Relaxed structures from a DFT study of Si(CH3)2(OC(CH3)(CHC(CH3)(O))) adsorbed on Ni(111)

They can include metastable forms and reference structures, such as a clean host or a free molecule. Learned potentials proposed many of the starting structures, and made any amorphous part.

A slab (C7H13Ni100O2Si, net moment 62.6 μB), relaxed in rev-vdW-DF2 with the first 50 atoms held:
123
Lattice="12.3637 0 0 -6.1818 10.7072 0 0 0 22.5" pbc="T T F"
Ni 0 0 6
Ni 2.473 0 6
Ni 4.946 0 6
Ni 7.418 0 6
Ni 9.891 0 6
Ni -1.236 2.141 6
Ni 1.236 2.141 6
Ni 3.709 2.141 6
Ni 6.182 2.141 6
Ni 8.655 2.141 6
Ni -2.473 4.283 6
Ni 0 4.283 6
Ni 2.473 4.283 6
Ni 4.946 4.283 6
Ni 7.418 4.283 6
Ni -3.709 6.424 6
Ni -1.236 6.424 6
Ni 1.236 6.424 6
Ni 3.709 6.424 6
Ni 6.182 6.424 6
Ni -4.946 8.566 6
Ni -2.473 8.566 6
Ni 0 8.566 6
Ni 2.473 8.566 6
Ni 4.946 8.566 6
Ni 0 1.428 8.019
Ni 2.473 1.428 8.019
Ni 4.946 1.428 8.019
Ni 7.418 1.428 8.019
Ni 9.891 1.428 8.019
Ni -1.236 3.569 8.019
Ni 1.236 3.569 8.019
Ni 3.709 3.569 8.019
Ni 6.182 3.569 8.019
Ni 8.655 3.569 8.019
Ni -2.473 5.71 8.019
Ni 0 5.71 8.019
Ni 2.473 5.71 8.019
Ni 4.946 5.71 8.019
Ni 7.418 5.71 8.019
Ni -3.709 7.852 8.019
Ni -1.236 7.852 8.019
Ni 1.236 7.852 8.019
Ni 3.709 7.852 8.019
Ni 6.182 7.852 8.019
Ni -4.946 9.993 8.019
Ni -2.473 9.993 8.019
Ni 0 9.993 8.019
Ni 2.473 9.993 8.019
Ni 4.946 9.993 8.019
Ni 1.234 0.715 10.027
Ni 3.713 0.711 10.034
Ni 6.183 0.711 10.024
Ni -0.003 2.851 10.031
Ni 2.468 2.857 10.032
Ni 4.938 2.855 10.022
Ni 7.417 2.854 10.022
Ni 9.894 2.853 10.027
Ni -1.23 5.002 10.028
Ni 1.236 4.997 10.015
Ni 3.704 4.998 10.027
Ni 6.181 4.994 10.028
Ni 8.659 4.995 10.03
Ni -2.464 7.138 10.027
Ni 4.941 7.131 10.032
Ni 7.421 7.138 10.031
Ni -3.7 9.281 10.027
Ni -1.217 9.275 10.05
Ni 3.706 9.281 10.037
Ni 6.187 9.281 10.023
Ni 8.643 0.703 10.052
Ni 11.104 0.699 10.067
Ni 0.01 7.163 10.073
Ni 2.476 7.16 10.05
Ni 1.234 9.278 10.062
Ni 0.017 -0.001 12.027
Ni 2.464 0.002 12.03
Ni 4.908 0.022 12.02
Ni -1.238 2.144 12.031
Ni 1.232 2.137 12.029
Ni 3.697 2.152 12.029
Ni 6.163 2.179 12.005
Ni 8.655 2.179 12.003
Ni -2.471 4.288 12.029
Ni -0.005 4.277 12.021
Ni 2.465 4.271 12.037
Ni 4.946 4.281 12.023
Ni 7.42 4.291 12.03
Ni -3.706 6.42 12.028
Ni -1.239 6.416 12.021
Ni 1.259 6.383 12.041
Ni 3.718 6.397 12.044
Ni 6.196 6.411 12.026
Ni 5.012 8.539 11.997
Ni -4.929 8.562 12.03
Ni -2.485 8.561 12.01
Ni 7.359 0.058 12.094
Ni 2.531 8.524 12.075
Ni 3.73 10.698 12.12
Ni 0 8.544 12.238
O 2.833 9.752 13.655
C 0.414 9.826 13.957
C 1.734 10.462 13.987
Si 1.849 6.183 14.217
C 0.171 8.421 14.262
H -0.4 10.492 14.277
H 9.011 1.508 14.605
H 4.209 7.011 14.641
H -1.966 8.689 14.596
O 1.232 7.705 14.724
H -0.165 4.764 14.796
H -1.392 7.006 14.757
C 8.141 0.913 14.922
C -1.132 8.06 14.941
H 7.258 1.565 14.972
H 1.357 3.872 15.015
H 4.046 5.268 14.997
C 0.874 4.854 15.145
C 3.538 6.242 15.053
H 8.346 0.515 15.933
H -1.006 8.191 16.032
H 3.356 6.485 16.115
H 0.869 5.106 16.22

A slab (C7H13Ni100O2Si, net moment 62.6 μB), relaxed in rev-vdW-DF2 with the first 50 atoms held:
123
Lattice="12.3637 0 0 -6.1818 10.7072 0 0 0 22.5" pbc="T T F"
Ni 0 0 6
Ni 2.473 0 6
Ni 4.946 0 6
Ni 7.418 0 6
Ni 9.891 0 6
Ni -1.236 2.141 6
Ni 1.236 2.141 6
Ni 3.709 2.141 6
Ni 6.182 2.141 6
Ni 8.655 2.141 6
Ni -2.473 4.283 6
Ni 0 4.283 6
Ni 2.473 4.283 6
Ni 4.946 4.283 6
Ni 7.418 4.283 6
Ni -3.709 6.424 6
Ni -1.236 6.424 6
Ni 1.236 6.424 6
Ni 3.709 6.424 6
Ni 6.182 6.424 6
Ni -4.946 8.566 6
Ni -2.473 8.566 6
Ni 0 8.566 6
Ni 2.473 8.566 6
Ni 4.946 8.566 6
Ni 0 1.428 8.019
Ni 2.473 1.428 8.019
Ni 4.946 1.428 8.019
Ni 7.418 1.428 8.019
Ni 9.891 1.428 8.019
Ni -1.236 3.569 8.019
Ni 1.236 3.569 8.019
Ni 3.709 3.569 8.019
Ni 6.182 3.569 8.019
Ni 8.655 3.569 8.019
Ni -2.473 5.71 8.019
Ni 0 5.71 8.019
Ni 2.473 5.71 8.019
Ni 4.946 5.71 8.019
Ni 7.418 5.71 8.019
Ni -3.709 7.852 8.019
Ni -1.236 7.852 8.019
Ni 1.236 7.852 8.019
Ni 3.709 7.852 8.019
Ni 6.182 7.852 8.019
Ni -4.946 9.993 8.019
Ni -2.473 9.993 8.019
Ni 0 9.993 8.019
Ni 2.473 9.993 8.019
Ni 4.946 9.993 8.019
Ni 1.241 0.709 10.033
Ni 3.714 0.711 10.026
Ni 6.18 0.714 10.032
Ni 8.649 0.715 10.029
Ni 11.125 0.712 10.029
Ni -0.003 2.853 10.032
Ni 2.474 2.85 10.026
Ni 7.416 2.873 10.048
Ni 9.886 2.856 10.029
Ni -1.241 5.002 10.025
Ni 1.233 4.999 10.024
Ni 3.713 4.998 10.04
Ni 6.178 5.005 10.035
Ni 8.648 5.007 10.044
Ni -0.002 7.138 10.025
Ni 4.956 7.132 10.047
Ni 7.433 7.137 10.033
Ni -3.701 9.279 10.017
Ni -1.236 9.275 10.025
Ni 1.238 9.273 10.032
Ni 3.708 9.277 10.027
Ni 6.188 9.275 10.025
Ni 4.946 2.874 10.061
Ni -2.489 7.134 10.063
Ni 2.496 7.124 10.07
Ni 2.476 0 12.039
Ni 9.878 0.008 12.031
Ni 12.349 0.014 12.024
Ni 1.22 2.132 12.028
Ni 3.687 2.115 12.023
Ni 6.173 2.113 12.029
Ni 8.649 2.13 12.028
Ni 11.118 2.137 12.032
Ni -2.462 4.268 12.007
Ni -0.018 4.28 12.027
Ni 2.409 4.252 12.003
Ni 7.408 4.259 12.047
Ni -1.238 6.427 12.021
Ni 1.214 6.421 12.027
Ni -4.932 8.616 12.004
Ni -0.005 8.565 12.02
Ni 2.468 8.566 12.031
Ni 4.932 8.61 12.004
Ni -1.233 10.7 12.03
Ni 1.235 10.7 12.032
Ni 4.898 4.226 12.089
Ni 3.686 6.404 12.123
Ni 6.222 6.508 12.062
Ni -2.478 8.589 12.073
Ni -3.688 6.414 12.213
O 4.667 5.413 13.658
C 7.059 5.653 13.816
H 7.064 4.531 13.906
C 5.714 6.215 13.974
C 8.334 6.266 14.205
Si -2.954 8.805 14.26
H 9.316 4.356 14.558
O -4.075 7.557 14.673
H 4.377 7.719 14.702
H -4.802 10.464 14.735
H -0.74 7.694 14.836
C -3.039 5.387 14.941
H -2.017 5.778 14.862
C 5.368 7.31 14.946
H 2.987 0.471 15.013
H 6.115 8.108 14.953
C -3.792 10.259 15.118
C -1.351 8.521 15.225
H -0.741 9.438 15.166
H 9.045 5.371 16.012
H 5.319 6.873 15.96
H -3.867 10.016 16.193
H -1.593 8.328 16.284

A slab (C7H13Ni100O2Si, net moment 62.8 μB), relaxed in rev-vdW-DF2 with the first 50 atoms held:
123
Lattice="12.3637 0 0 -6.1818 10.7072 0 0 0 22.5" pbc="T T F"
Ni 0 0 6
Ni 2.473 0 6
Ni 4.946 0 6
Ni 7.418 0 6
Ni 9.891 0 6
Ni -1.236 2.141 6
Ni 1.236 2.141 6
Ni 3.709 2.141 6
Ni 6.182 2.141 6
Ni 8.655 2.141 6
Ni -2.473 4.283 6
Ni 0 4.283 6
Ni 2.473 4.283 6
Ni 4.946 4.283 6
Ni 7.418 4.283 6
Ni -3.709 6.424 6
Ni -1.236 6.424 6
Ni 1.236 6.424 6
Ni 3.709 6.424 6
Ni 6.182 6.424 6
Ni -4.946 8.566 6
Ni -2.473 8.566 6
Ni 0 8.566 6
Ni 2.473 8.566 6
Ni 4.946 8.566 6
Ni 0 1.428 8.019
Ni 2.473 1.428 8.019
Ni 4.946 1.428 8.019
Ni 7.418 1.428 8.019
Ni 9.891 1.428 8.019
Ni -1.236 3.569 8.019
Ni 1.236 3.569 8.019
Ni 3.709 3.569 8.019
Ni 6.182 3.569 8.019
Ni 8.655 3.569 8.019
Ni -2.473 5.71 8.019
Ni 0 5.71 8.019
Ni 2.473 5.71 8.019
Ni 4.946 5.71 8.019
Ni 7.418 5.71 8.019
Ni -3.709 7.852 8.019
Ni -1.236 7.852 8.019
Ni 1.236 7.852 8.019
Ni 3.709 7.852 8.019
Ni 6.182 7.852 8.019
Ni -4.946 9.993 8.019
Ni -2.473 9.993 8.019
Ni 0 9.993 8.019
Ni 2.473 9.993 8.019
Ni 4.946 9.993 8.019
Ni 3.714 0.708 10.036
Ni 8.65 0.714 10.034
Ni 11.134 0.707 10.027
Ni -0.004 2.854 10.024
Ni 2.471 2.857 10.024
Ni 4.954 2.855 10.022
Ni 7.419 2.854 10.025
Ni 9.887 2.852 10.026
Ni -1.242 4.993 10.029
Ni 1.235 4.998 10.028
Ni 3.713 4.997 10.031
Ni 6.192 4.996 10.021
Ni 8.654 5.005 10.034
Ni -2.481 7.138 10.043
Ni -0.002 7.137 10.022
Ni 2.473 7.141 10.029
Ni 4.948 7.14 10.019
Ni -1.242 9.278 10.036
Ni 1.238 9.284 10.027
Ni 3.714 9.282 10.027
Ni 1.252 0.705 10.054
Ni 6.163 0.702 10.071
Ni 7.426 7.152 10.058
Ni -3.714 9.278 10.067
Ni 6.207 9.266 10.067
Ni 7.422 0 12.035
Ni 9.887 0.004 12.031
Ni 12.346 0.016 12.019
Ni 8.647 2.135 12.028
Ni 11.122 2.142 12.022
Ni 1.215 2.182 12.021
Ni 3.712 2.217 11.998
Ni 6.19 2.162 12.026
Ni -0.002 4.289 12.025
Ni 2.465 4.305 12.031
Ni 4.946 4.297 12.021
Ni 9.896 4.266 12.031
Ni -1.212 6.417 12.009
Ni 1.238 6.427 12.029
Ni 3.696 6.431 12.025
Ni 6.141 6.408 11.989
Ni 0.028 8.555 12.004
Ni 2.475 8.57 12.031
Ni 4.924 8.571 12.013
Ni 4.957 0.012 12.129
Ni 2.462 0.097 12.071
Ni 7.425 4.277 12.071
Ni -3.69 6.393 12.071
Ni -2.454 8.527 12.08
Ni 7.407 8.536 12.24
O -2.468 10.486 13.627
C -2.723 9.168 13.941
C -4.181 8.953 14.092
Si 7.935 4.855 14.169
O 8.287 6.583 14.294
C 7.519 7.718 14.277
H -4.735 9.846 14.412
H -1.951 4.512 14.588
H 5.537 6.885 14.61
H -0.722 8.769 14.644
H 5.505 4.671 14.912
C -1.761 8.558 14.935
H 5.68 8.631 14.909
H -1.904 7.473 15.011
C 6.201 7.668 15
H 9.44 3.12 15.119
C 9.466 4.219 15.069
C 6.493 4.392 15.3
H 6.51 3.293 15.392
H -1.944 9.012 15.927
H 9.462 4.62 16.098
H 6.387 7.46 16.069
H 6.632 4.824 16.305

A slab (C7H13Ni100O2Si, net moment 62.7 μB), relaxed in rev-vdW-DF2 with the first 50 atoms held:
123
Lattice="12.3637 0 0 -6.1818 10.7072 0 0 0 22.5" pbc="T T F"
Ni 0 0 6
Ni 2.473 0 6
Ni 4.946 0 6
Ni 7.418 0 6
Ni 9.891 0 6
Ni -1.236 2.141 6
Ni 1.236 2.141 6
Ni 3.709 2.141 6
Ni 6.182 2.141 6
Ni 8.655 2.141 6
Ni -2.473 4.283 6
Ni 0 4.283 6
Ni 2.473 4.283 6
Ni 4.946 4.283 6
Ni 7.418 4.283 6
Ni -3.709 6.424 6
Ni -1.236 6.424 6
Ni 1.236 6.424 6
Ni 3.709 6.424 6
Ni 6.182 6.424 6
Ni -4.946 8.566 6
Ni -2.473 8.566 6
Ni 0 8.566 6
Ni 2.473 8.566 6
Ni 4.946 8.566 6
Ni 0 1.428 8.019
Ni 2.473 1.428 8.019
Ni 4.946 1.428 8.019
Ni 7.418 1.428 8.019
Ni 9.891 1.428 8.019
Ni -1.236 3.569 8.019
Ni 1.236 3.569 8.019
Ni 3.709 3.569 8.019
Ni 6.182 3.569 8.019
Ni 8.655 3.569 8.019
Ni -2.473 5.71 8.019
Ni 0 5.71 8.019
Ni 2.473 5.71 8.019
Ni 4.946 5.71 8.019
Ni 7.418 5.71 8.019
Ni -3.709 7.852 8.019
Ni -1.236 7.852 8.019
Ni 1.236 7.852 8.019
Ni 3.709 7.852 8.019
Ni 6.182 7.852 8.019
Ni -4.946 9.993 8.019
Ni -2.473 9.993 8.019
Ni 0 9.993 8.019
Ni 2.473 9.993 8.019
Ni 4.946 9.993 8.019
Ni 1.231 0.709 10.029
Ni 3.708 0.711 10.022
Ni 6.187 0.711 10.027
Ni 8.653 0.708 10.034
Ni 11.123 0.711 10.027
Ni -0.003 2.851 10.024
Ni 2.474 2.852 10.029
Ni 4.949 2.852 10.029
Ni 7.423 2.857 10.027
Ni 9.889 2.862 10.028
Ni 1.237 4.993 10.024
Ni 3.712 4.998 10.031
Ni 6.185 4.996 10.02
Ni -0.002 7.145 10.035
Ni 2.478 7.144 10.021
Ni 4.951 7.146 10.02
Ni -3.713 9.272 10.043
Ni -1.241 9.274 10.037
Ni 3.709 9.28 10.026
Ni 6.188 9.274 10.034
Ni -1.235 5.014 10.054
Ni 8.655 5.023 10.066
Ni -2.477 7.134 10.067
Ni 7.435 7.137 10.059
Ni 1.217 9.268 10.07
Ni 2.475 0.028 12.011
Ni 4.947 0.034 12.004
Ni 7.417 0.008 12.035
Ni 9.88 0.001 12.028
Ni 12.35 0.017 12.031
Ni 1.238 2.14 12.026
Ni 3.71 2.146 12.03
Ni 6.184 2.144 12.032
Ni 8.653 2.14 12.032
Ni 11.122 2.141 12.023
Ni 0.022 4.247 12.021
Ni 2.485 4.268 12.031
Ni 4.941 4.271 12.025
Ni 7.408 4.265 12.013
Ni 9.893 4.263 12.02
Ni 1.301 6.392 11.996
Ni 3.718 6.421 12.02
Ni 6.145 6.401 11.989
Ni 2.492 8.567 12.025
Ni -1.16 6.369 12.07
Ni -2.502 8.604 12.081
Ni 0.014 8.575 12.13
Ni 4.942 8.575 12.072
Ni 7.396 8.601 12.068
Ni 8.622 6.428 12.24
O -0.816 7.614 13.619
C -2.086 8.048 13.941
C -2.994 6.889 14.098
Si 5.686 8.691 14.175
C 7.971 6.925 14.297
O 7.363 8.149 14.314
H -2.491 5.965 14.411
H 0.424 0.306 14.607
H 6.271 5.606 14.616
H -1.434 9.983 14.642
H 7.862 4.87 14.914
H 4.325 6.663 14.899
C -2.131 9.185 14.937
C 7.279 5.796 15.009
H -3.143 9.599 15.02
H 11.092 0.148 15.122
C 5.879 10.334 15.081
C 4.566 7.659 15.295
H 3.618 8.215 15.384
H -1.822 8.8 15.927
H 7.187 6.053 16.08
H 6.216 10.132 16.113
H 5.005 7.561 16.302
